Relaxed surfaces of InNbB2Mo (Immm)

Miller indices refer to the conventional cell with roughly a = 3.2 Å, b = 3.1 Å, c = 82.4 Å. A slab's termination, or an adsorbate's site, needn't be the most stable one. Unless it was free, the lattice is the bulk crystal's, which may come from another functional.

A (116) slab (60 B, 30 In, 30 Mo and 30 Nb atoms), relaxed in r2SCAN+rVV10 with the first 60 atoms held:
150
Lattice="4.4569 0 0 -0.2118 42.396 0 0 0 25.7938" pbc="T T F"
Mo 0.867 22.777 10.837
In 4.316 2.213 10.939
B 2.017 15.881 10.864
Mo 4.245 16.594 10.978
B 3.096 23.485 10.95
In 2.087 4.568 11.314
B 3.166 11.433 11.282
Nb 2.017 18.386 11.264
Mo 0.938 12.176 11.401
B 4.245 19.166 11.389
B 4.175 33.124 11.361
Nb 1.946 33.955 11.494
Nb 3.166 13.938 11.682
In 2.087 7.444 11.773
B 0.938 14.71 11.805
B 0.867 28.739 11.789
In 4.175 36.005 11.821
Nb 3.096 29.511 11.912
Nb 4.316 9.495 12.101
B 2.087 10.326 12.233
B 2.017 24.284 12.206
Mo 0.867 31.273 12.193
Nb 4.245 25.063 12.33
B 3.096 32.016 12.312
In 4.175 38.881 12.28
B 3.166 19.965 12.644
Mo 2.017 26.855 12.616
B 4.245 27.568 12.73
In 1.946 41.236 12.656
Mo 0.938 20.672 12.757
Mo 3.166 22.426 13.037
In 2.158 1.862 13.138
B 4.316 15.53 13.064
B 0.938 23.134 13.15
Mo 2.087 16.243 13.178
In 4.386 4.217 13.514
B 1.008 11.082 13.482
Nb 4.316 18.035 13.464
Mo 3.237 11.825 13.6
B 2.087 18.815 13.588
B 2.017 32.773 13.56
Nb 4.245 33.604 13.693
Nb 1.008 13.587 13.882
In 4.386 7.093 13.973
B 3.237 14.359 14.005
B 3.166 28.388 13.989
In 2.017 35.654 14.02
Nb 0.938 29.16 14.112
Nb 2.158 9.143 14.3
B 4.386 9.974 14.433
B 4.316 23.932 14.405
Mo 3.166 30.922 14.393
Nb 2.087 24.712 14.53
B 0.938 31.665 14.512
In 2.017 38.53 14.479
B 1.008 19.614 14.844
Mo 4.316 26.504 14.815
B 2.087 27.217 14.929
In 4.245 40.885 14.855
Mo 3.237 20.321 14.957
B 0.754 29.45 7.413
Nb 2.968 30.163 7.516
In 4.127 40.31 7.567
Nb 4.176 10.288 7.91
B 1.905 25.061 7.851
Nb 4.11 25.772 7.948
B 2.969 32.536 7.942
B 1.995 11.136 7.954
Mo 0.709 31.864 7.975
B 4.135 28.218 8.097
In 4.097 37.397 8.163
B 3.044 20.801 8.326
Mo 1.903 27.554 8.293
In 1.903 42.202 8.437
In 2.079 2.797 8.532
B 0.814 23.834 8.516
Mo 0.827 21.405 8.581
B 4.188 16.361 8.719
Mo 3.043 23.163 8.718
B 1.989 19.451 8.783
B 0.888 12.004 8.925
Mo 1.962 16.974 8.943
In 4.303 4.818 9.016
B 1.896 33.403 9.041
Nb 4.207 18.766 9.06
Mo 3.124 12.529 9.288
B 3.128 15.043 9.301
Nb 4.093 34.193 9.269
In 4.263 7.801 9.456
Nb 0.88 14.36 9.468
In 1.871 36.16 9.522
B 3.033 29.083 9.567
Nb 0.797 29.842 9.717
Nb 2.002 9.856 9.871
B 4.187 24.669 9.995
Mo 3.019 31.566 10.034
In 1.919 39.263 9.981
B 4.241 10.702 10.072
Nb 1.942 25.43 10.16
B 0.811 32.336 10.151
Mo 4.167 27.196 10.401
B 0.86 20.336 10.476
B 1.951 27.908 10.522
Mo 3.073 21.02 10.625
In 4.15 41.623 10.585
In 4.411 1.475 15.209
Mo 1.031 22.078 15.169
B 2.153 15.19 15.272
B 3.244 22.762 15.318
Mo -0.063 15.902 15.393
B 3.293 10.762 15.642
Nb 2.162 17.669 15.634
B -0.137 32.396 15.722
In 2.185 3.836 15.812
Mo 1.085 11.532 15.76
B -0.083 18.429 15.798
Nb 2.102 33.242 15.923
Nb 3.307 13.256 16.077
B 1.071 14.015 16.227
In 2.233 6.938 16.272
Nb 3.224 28.738 16.326
In -0.159 35.297 16.338
Nb 0.011 8.905 16.525
B 0.976 28.055 16.493
Mo 0.98 30.569 16.506
Nb -0.103 24.332 16.733
B 2.208 9.695 16.753
In 4.257 38.28 16.778
Mo 2.142 26.124 16.851
B 3.215 31.094 16.869
B 2.115 23.648 17.011
Mo 1.061 19.935 17.075
B -0.084 26.737 17.075
Mo 3.277 21.693 17.212
B 3.29 19.264 17.278
In 2.025 40.301 17.262
In 2.201 0.896 17.356
Mo 2.201 15.544 17.501
B 1.06 22.297 17.468
In 0.007 5.701 17.631
B -0.031 14.88 17.697
Mo 3.395 11.234 17.819
Nb -0.006 17.326 17.846
B 2.109 31.962 17.84
B 1.134 10.563 17.851
B 2.199 18.037 17.943
Nb -0.072 32.81 17.884
In 4.434 2.788 18.227
Nb 1.136 12.935 18.278
B 3.35 13.648 18.381

A (114) slab (60 B, 30 In, 30 Mo and 30 Nb atoms), relaxed in r2SCAN+rVV10 with the first 57 atoms held:
150
Lattice="4.4569 0 0 2.0873 42.1024 0 0 0 25.9477" pbc="T T F"
Nb 1.008 13.505 10.928
B 4.316 23.864 10.91
B 3.237 14.282 11.011
Nb 2.087 24.649 10.994
In 4.386 4.128 11.05
Mo 4.316 26.453 11.186
B 2.087 27.171 11.262
In 4.386 7.025 11.358
Nb 2.158 9.089 11.578
B 1.008 19.574 11.574
Mo 3.237 20.286 11.649
B 4.386 9.926 11.667
Mo 5.465 22.052 11.837
B 4.316 32.412 11.82
B 3.237 22.765 11.913
Nb 2.087 33.249 11.909
In 4.316 35.314 12.128
B 2.158 15.167 12.225
Mo 4.386 15.885 12.301
In 4.316 38.21 12.437
Nb 2.158 17.689 12.493
B 5.465 28.056 12.476
B 4.386 18.474 12.577
Nb 3.237 28.833 12.559
Mo 5.465 30.608 12.748
In 2.087 40.581 12.689
B 3.237 31.356 12.827
B 3.307 10.747 12.874
In 4.457 1.521 13.013
Mo 1.079 11.495 12.954
Nb 3.307 13.269 13.143
B 2.158 23.628 13.125
B 1.079 14.046 13.225
Nb 4.386 24.413 13.209
In 2.228 3.893 13.265
Mo 2.158 26.217 13.4
B 4.386 26.936 13.477
In 2.228 6.789 13.573
Nb 4.457 8.854 13.793
B 3.307 19.338 13.788
B 2.228 9.691 13.882
Mo 1.079 20.051 13.864
B 2.158 32.176 14.035
Mo 3.307 21.816 14.052
B 5.536 22.529 14.128
Nb 4.386 33.013 14.124
In 2.158 35.078 14.343
B 4.457 14.931 14.439
Mo 2.228 15.65 14.516
Nb 4.457 17.454 14.708
B 3.307 27.82 14.691
In 2.158 37.974 14.651
B 2.228 18.239 14.791
Nb 5.536 28.597 14.774
In 4.386 40.346 14.904
Mo 3.307 30.372 14.963
B 5.536 31.12 15.042
B 4.212 32.656 7.451
Nb 1.924 33.506 7.499
In 4.222 35.61 7.526
B 2.035 15.773 7.844
In 4.265 38.729 7.939
Mo 4.267 16.4 8.069
Nb 2.03 18.17 8.084
B 5.345 28.523 8.088
Nb 3.1 29.212 8.122
B 4.27 18.909 8.177
B 3.087 31.659 8.25
In 2.046 40.982 8.222
B 0.978 14.466 8.405
Mo 5.331 30.986 8.423
In 4.386 1.997 8.542
B 3.183 11.369 8.556
In 2.136 4.183 8.671
Mo 0.931 11.996 8.721
Nb 3.204 13.807 8.708
B 2.037 24.147 8.721
Nb 4.254 24.866 8.8
B 4.277 27.328 8.839
In 2.156 7.211 9.14
Mo 2.047 26.685 9.053
B 3.185 19.918 9.152
Nb 4.284 9.399 9.378
B 2.118 10.238 9.391
Mo 5.409 20.48 9.514
B 5.415 22.945 9.462
B 2.017 32.597 9.595
Mo 3.184 22.315 9.695
Nb 4.242 33.409 9.694
In 2.025 35.465 9.787
B 4.312 15.426 10.053
Mo 2.087 16.148 10.134
B 3.175 28.28 10.24
Nb 4.31 17.905 10.288
In 2.057 38.388 10.258
B 2.098 18.694 10.351
Nb 5.394 29.038 10.364
Mo 3.166 30.796 10.528
In 4.289 40.789 10.498
B 5.403 31.561 10.624
B 1.015 10.987 10.691
In 2.187 1.726 10.838
Mo 3.226 11.756 10.804
B 1.14 10.534 15.077
In 2.252 1.288 15.2
Mo 3.377 11.302 15.174
Nb 1.153 13.054 15.333
In 4.484 3.703 15.442
B 4.46 23.415 15.366
B 3.366 13.814 15.46
Nb 2.23 24.185 15.465
Mo 4.457 25.976 15.56
B 2.233 26.68 15.662
In 4.517 6.632 15.913
Nb 2.303 8.688 16.008
B 1.153 19.099 15.97
Mo 3.399 19.841 16.043
B 4.527 9.499 16.105
Mo 1.176 21.563 16.227
B 3.398 22.28 16.303
B 4.43 31.885 16.338
Nb 2.257 32.728 16.332
In 4.389 34.896 16.561
Mo 4.498 15.387 16.659
B 2.263 14.769 16.866
Nb 2.277 17.236 16.926
Nb 3.339 28.318 17.003
Mo 5.612 30.12 17.008
In 4.419 37.912 17.058
B 3.355 30.763 17.185
In 2.182 40.087 17.197
Mo 1.211 11.107 17.275
B 4.489 17.838 17.306
B 5.557 27.668 17.314
B 3.457 10.434 17.445
In 4.497 1.107 17.477
Nb 3.445 12.88 17.583
B 1.198 13.564 17.614
Nb 4.486 23.924 17.653
Mo 2.265 25.731 17.658
In 2.276 3.36 17.757
B 4.504 26.35 17.835
B 2.252 23.283 17.998
Mo 1.203 19.644 18.092
In 2.315 6.479 18.172
Nb 4.62 8.588 18.202
B 3.439 18.965 18.187
B 2.334 9.44 18.25
Mo 3.425 21.325 18.275
B 1.206 21.965 18.522

A (110) slab (60 B, 30 In, 30 Mo and 30 Nb atoms), relaxed in r2SCAN+rVV10 with the first 48 atoms held:
150
Lattice="4.4569 0 0 -2.2285 41.8661 0 0 0 25.9167" pbc="T T F"
In 0.141 1.53 11.845
In 2.37 3.915 11.845
In 2.37 6.827 11.845
Nb 0.141 8.904 11.845
B 2.37 9.745 11.845
B 0.141 15.015 11.845
Mo 2.37 15.738 11.845
Nb 0.141 17.552 11.845
B 2.37 18.342 11.845
B 0.141 23.524 11.845
Nb 2.37 24.314 11.845
Mo 0.141 26.128 11.845
B 2.37 26.851 11.845
B 0.141 32.121 11.845
Nb 2.37 32.962 11.845
In 0.141 35.039 11.845
In 0.141 37.951 11.845
In -2.087 40.336 11.845
B 1.291 10.689 12.958
Mo 3.519 11.441 12.958
Nb 1.291 13.226 12.958
B 3.519 14.007 12.958
B 1.291 19.329 12.958
Mo -0.938 20.045 12.958
Mo 1.291 21.821 12.958
B -0.938 22.538 12.958
B 1.291 27.859 12.958
Nb -0.938 28.64 12.958
Mo 1.291 30.425 12.958
B -0.938 31.177 12.958
In 2.44 1.53 14.072
In 0.212 3.915 14.072
In 0.212 6.827 14.072
Nb 2.44 8.904 14.072
B 0.212 9.745 14.072
B 2.44 15.015 14.072
Mo 0.212 15.738 14.072
Nb 2.44 17.552 14.072
B 0.212 18.342 14.072
B 2.44 23.524 14.072
Nb 0.212 24.314 14.072
Mo 2.44 26.128 14.072
B 0.212 26.851 14.072
B 2.44 32.121 14.072
Nb 0.212 32.962 14.072
In 2.44 35.039 14.072
In -2.017 37.951 14.072
In 0.212 40.336 14.072
In 0.054 34.835 7.232
In 2.321 3.826 7.31
In 2.292 6.959 7.264
In 0.094 37.976 7.342
In 0.1 1.551 7.391
B 0.01 15.17 7.408
Nb 0.007 17.566 7.395
B 2.25 18.305 7.41
Nb 2.206 32.751 7.429
In -2.125 40.266 7.395
Nb -0.013 9.065 7.45
B 2.268 9.916 7.47
B 0.035 31.906 7.474
Mo 2.24 15.816 7.57
B 3.412 13.959 8.177
B 1.163 19.403 8.266
B 1.151 10.856 8.353
B -1.087 31.001 8.382
Nb 1.168 13.319 8.466
B 1.17 27.873 8.545
Nb -1.077 28.554 8.504
Mo 3.391 11.47 8.587
Mo 3.389 20.019 8.579
B -1.068 22.416 8.559
Mo 1.159 30.349 8.621
Mo 1.165 21.781 8.714
B 2.344 23.646 9.298
B 0.108 26.751 9.417
In 0.085 6.889 9.523
In 2.309 34.943 9.492
Nb 2.297 8.945 9.633
B 0.079 9.776 9.618
B 2.302 15.042 9.639
Nb 2.29 17.543 9.623
B 0.074 18.316 9.597
Nb 0.092 24.293 9.604
B 2.301 32.074 9.614
Nb 0.069 32.89 9.628
In 2.344 1.523 9.657
In 0.11 3.94 9.655
Mo 0.069 15.776 9.654
Mo 2.328 26.16 9.686
In 2.338 37.898 9.672
In 0.113 40.33 9.652
B 3.461 10.704 10.732
Mo 1.221 11.461 10.729
Nb 3.452 13.256 10.701
B 1.228 14.011 10.696
B -1.014 19.332 10.721
Mo 1.196 20.054 10.699
B -0.998 27.853 10.714
Mo -1.008 30.377 10.73
B 1.23 31.152 10.748
Mo -1.03 21.82 10.792
B 1.217 22.536 10.758
Nb 1.217 28.62 10.759
B 3.584 10.71 15.141
Mo 1.372 11.495 15.133
Mo 1.384 20.048 15.125
Mo -0.859 30.389 15.129
Nb 3.591 13.238 15.174
B 1.351 14.014 15.195
B -0.865 19.327 15.162
Mo -0.844 21.814 15.217
B 1.366 22.535 15.198
B -0.87 27.856 15.217
Nb 1.356 28.62 15.241
B 1.354 31.163 15.158
Mo 2.483 15.707 16.232
In 2.452 6.799 16.311
Nb 0.312 9.006 16.298
Nb 0.261 17.57 16.314
B 0.278 23.553 16.321
Nb 2.518 24.328 16.29
Mo 0.284 26.091 16.265
B 2.52 26.81 16.272
Nb 2.54 32.887 16.291
In 0.216 35.085 16.298
In 0.236 1.561 16.397
B 2.49 9.838 16.365
B 0.25 32.047 16.366
In -1.99 40.308 16.398
In 2.472 3.744 16.459
B 0.243 15.117 16.527
In 0.246 38.136 16.463
B 2.467 18.221 16.619
Mo 3.676 11.518 17.211
Mo -0.816 20.091 17.204
Mo 1.435 30.376 17.233
B 1.42 10.861 17.34
Mo 1.418 21.85 17.339
B -0.818 31.016 17.322
Nb 1.419 13.274 17.392
B 3.634 13.991 17.391
B 1.419 19.45 17.358
Nb -0.841 28.574 17.449
B -0.811 22.47 17.653
B 1.382 27.963 17.835
Mo 2.555 26.066 18.348
B 2.553 23.57 18.503
Nb 0.342 24.312 18.52
B 0.331 26.714 18.508

A (110) slab (60 B, 30 In, 30 Mo and 30 Nb atoms), relaxed in r2SCAN+rVV10 with the first 60 atoms held:
150
Lattice="4.4569 0 0 -2.2285 41.8661 0 0 0 24.803" pbc="T T F"
B 3.449 10.689 10.731
Mo 1.22 11.441 10.731
Nb 3.449 13.226 10.731
B 1.22 14.007 10.731
B -1.008 19.329 10.731
Mo 1.22 20.045 10.731
Mo -1.008 21.821 10.731
B 1.22 22.538 10.731
B -1.008 27.859 10.731
Nb 1.22 28.64 10.731
Mo -1.008 30.425 10.731
B 1.22 31.177 10.731
In 0.141 1.53 11.845
In 2.37 3.915 11.845
In 2.37 6.827 11.845
Nb 0.141 8.904 11.845
B 2.37 9.745 11.845
B 0.141 15.015 11.845
Mo 2.37 15.738 11.845
Nb 0.141 17.552 11.845
B 2.37 18.342 11.845
B 0.141 23.524 11.845
Nb 2.37 24.314 11.845
Mo 0.141 26.128 11.845
B 2.37 26.851 11.845
B 0.141 32.121 11.845
Nb 2.37 32.962 11.845
In 0.141 35.039 11.845
In 0.141 37.951 11.845
In -2.087 40.336 11.845
B 1.291 10.689 12.958
Mo 3.519 11.441 12.958
Nb 1.291 13.226 12.958
B 3.519 14.007 12.958
B 1.291 19.329 12.958
Mo -0.938 20.045 12.958
Mo 1.291 21.821 12.958
B -0.938 22.538 12.958
B 1.291 27.859 12.958
Nb -0.938 28.64 12.958
Mo 1.291 30.425 12.958
B -0.938 31.177 12.958
In 2.44 1.53 14.072
In 0.212 3.915 14.072
In 0.212 6.827 14.072
Nb 2.44 8.904 14.072
B 0.212 9.745 14.072
B 2.44 15.015 14.072
Mo 0.212 15.738 14.072
Nb 2.44 17.552 14.072
B 0.212 18.342 14.072
B 2.44 23.524 14.072
Nb 0.212 24.314 14.072
Mo 2.44 26.128 14.072
B 0.212 26.851 14.072
B 2.44 32.121 14.072
Nb 0.212 32.962 14.072
In 2.44 35.039 14.072
In -2.017 37.951 14.072
In 0.212 40.336 14.072
In 2.316 3.828 7.299
In 2.289 6.954 7.257
In 0.06 34.913 7.26
In 0.088 38.042 7.304
In 0.098 1.572 7.373
B 0.007 15.166 7.422
Nb 0.008 17.57 7.408
B 2.245 18.314 7.42
B 0.017 23.552 7.42
Nb 2.237 24.296 7.408
B 2.234 26.7 7.422
In -2.132 40.298 7.376
Nb -0.015 9.058 7.451
B 2.265 9.909 7.473
B 0.037 31.958 7.473
Nb 2.212 32.809 7.451
Mo 2.236 15.812 7.583
Mo 0.007 26.054 7.583
B 3.405 13.958 8.204
B 1.176 27.908 8.205
B 1.165 19.415 8.289
B -1.063 22.45 8.29
B 1.147 10.85 8.352
B -1.082 31.017 8.353
Nb 1.162 13.312 8.487
Nb -1.066 28.555 8.487
Mo 3.388 11.463 8.591
Mo 3.389 20.012 8.589
Mo 1.16 21.855 8.589
Mo 1.159 30.403 8.592
In 0.082 6.881 9.521
In 2.31 34.986 9.523
In 2.341 1.528 9.649
Nb 2.293 8.933 9.631
B 0.074 9.765 9.617
Nb 2.292 17.535 9.627
B 0.082 18.326 9.608
B 2.31 23.54 9.608
Nb 0.063 24.331 9.627
B 2.303 32.101 9.617
Nb 0.066 32.934 9.631
In 0.107 3.934 9.653
B 2.304 15.025 9.652
Mo 0.068 15.769 9.662
Mo 2.296 26.097 9.662
B 0.075 26.841 9.651
In 2.334 37.934 9.653
In 0.111 40.343 9.652
B 3.585 10.708 15.143
Mo 1.372 11.491 15.133
Mo 1.387 20.065 15.149
Mo -0.842 21.8 15.149
Mo -0.856 30.375 15.133
B 1.356 31.158 15.143
Nb 3.59 13.236 15.175
B 1.35 14.014 15.198
B -0.861 19.322 15.152
B 1.367 22.544 15.152
B -0.878 27.852 15.198
Nb 1.362 28.629 15.175
Mo 2.482 15.707 16.231
Mo 0.254 26.16 16.231
In 2.451 6.801 16.314
Nb 0.312 9.004 16.299
Nb 0.259 17.57 16.304
Nb 2.487 24.296 16.304
Nb 2.54 32.862 16.298
In 0.222 35.066 16.315
In 0.235 1.559 16.396
B 2.491 9.838 16.366
B 0.263 32.028 16.364
In -1.992 40.305 16.397
In 2.471 3.743 16.456
B 0.245 15.115 16.528
B 2.473 26.751 16.53
In 0.245 38.123 16.457
B 2.472 18.203 16.626
B 0.243 23.663 16.625
Mo 3.677 11.518 17.212
Mo -0.811 20.086 17.204
Mo 1.417 21.78 17.204
Mo 1.448 30.349 17.212
B 1.419 10.86 17.34
B -0.81 31.006 17.341
Nb 1.418 13.272 17.393
B 3.633 13.993 17.392
B 1.426 19.422 17.378
B -0.803 22.444 17.377
B 1.404 27.873 17.393
Nb -0.81 28.594 17.393

A (105) slab (48 B, 24 In, 24 Mo and 24 Nb atoms), relaxed in r2SCAN+rVV10 with the first 46 atoms held:
120
Lattice="3.1012 0 0 1.5506 42.6241 0 0 0 27.1573" pbc="T T F"
Mo 1.551 18.487 11.387
B 3.101 26.462 11.492
B 3.101 8.996 11.572
B 1.551 8.069 11.749
B 1.551 25.472 11.682
In 3.101 33.815 11.716
In 1.551 42.324 11.719
Nb 3.101 16.038 11.855
Nb 1.551 22.98 12.158
In 1.551 5.203 12.297
B 3.101 13.546 12.332
B 3.101 30.949 12.264
In 1.551 39.319 12.294
B 1.551 30.022 12.441
B 1.551 12.556 12.521
Mo 3.101 20.531 12.626
In 1.551 2.343 12.844
Nb 1.551 27.53 12.918
Mo 1.551 10.036 13.003
B 3.101 18.083 13.094
B 1.551 17.114 13.279
Mo 3.101 25.063 13.389
Nb 3.101 7.543 13.479
Nb 1.551 32.076 13.678
Mo 1.551 14.557 13.768
B 3.101 22.505 13.878
B 1.551 21.536 14.063
Nb 3.101 12.089 14.24
Mo 3.101 29.583 14.155
In 3.101 37.276 14.314
Mo 1.551 19.088 14.531
B 3.101 27.063 14.636
B 3.101 9.597 14.716
B 1.551 26.073 14.826
In 3.101 0.301 14.864
B 1.551 8.67 14.893
In 3.101 34.416 14.86
Nb 3.101 16.639 14.999
Nb 1.551 23.581 15.302
In 1.551 5.804 15.441
B 3.101 31.55 15.408
In 1.551 39.92 15.438
B 3.101 14.147 15.476
B 1.551 30.623 15.585
B 1.551 13.157 15.665
Mo 3.101 21.132 15.77
Nb 1.55 30.584 7.453
Mo 1.551 13.32 7.647
B 3.101 21.103 7.727
B 1.551 20.312 7.855
Nb 3.101 10.962 8.011
Mo 3.101 28.461 8.03
In 3.099 35.979 8.282
Mo 1.55 17.947 8.416
B 3.102 25.62 8.412
In 3.101 33.003 8.359
B 3.101 8.473 8.507
B 1.55 7.75 8.631
B 1.551 24.842 8.607
Nb 3.102 15.404 8.65
In 1.563 41.621 8.692
Nb 1.55 22.395 8.876
In 1.544 38.595 9.145
B 3.101 12.966 9.196
B 3.101 30.33 9.182
In 1.549 4.568 9.289
B 1.551 11.951 9.393
B 1.55 29.356 9.395
Mo 3.101 19.881 9.545
In 1.558 1.64 9.613
Nb 1.551 26.877 9.684
Mo 1.55 9.529 9.922
B 3.101 17.459 9.922
B 1.551 16.462 10.094
Nb 3.101 6.968 10.203
Mo 3.101 24.437 10.331
Nb 1.55 31.463 10.539
Mo 1.551 13.968 10.612
B 3.101 21.954 10.664
B 1.55 20.981 10.878
Mo 3.101 28.964 11.044
Nb 3.101 11.522 11.113
In 3.098 36.692 11.301
In 1.554 2.928 15.857
Nb 1.551 28.097 16.044
Mo 1.551 10.655 16.113
B 3.101 18.638 16.279
B 1.551 17.665 16.493
Mo 3.101 25.651 16.545
Nb 3.102 8.156 16.619
Mo 1.55 15.182 16.826
Nb 1.551 32.651 16.954
B 3.101 23.157 17.064
B 1.551 22.16 17.235
Mo 3.101 30.09 17.236
Nb 3.101 12.742 17.473
In 3.094 37.98 17.544
Mo 1.551 19.738 17.612
B 3.101 10.263 17.762
B 3.101 27.668 17.764
In 3.102 35.051 17.868
In 3.108 1.024 18.013
B 1.551 9.289 17.975
B 1.551 26.653 17.961
Nb 3.102 17.224 18.281
B 3.101 14.777 18.55
Nb 1.55 24.215 18.507
B 3.102 31.869 18.527
In 1.538 40.622 18.465
B 1.55 13.999 18.746
Mo 3.101 21.672 18.742
B 1.551 31.146 18.651
In 1.551 6.616 18.798
In 1.552 3.64 18.876
Mo 1.551 11.158 19.128
Nb 1.551 28.657 19.146
B 3.101 19.307 19.302
B 1.551 18.516 19.431
Mo 3.101 26.299 19.51
Nb 3.102 9.035 19.704
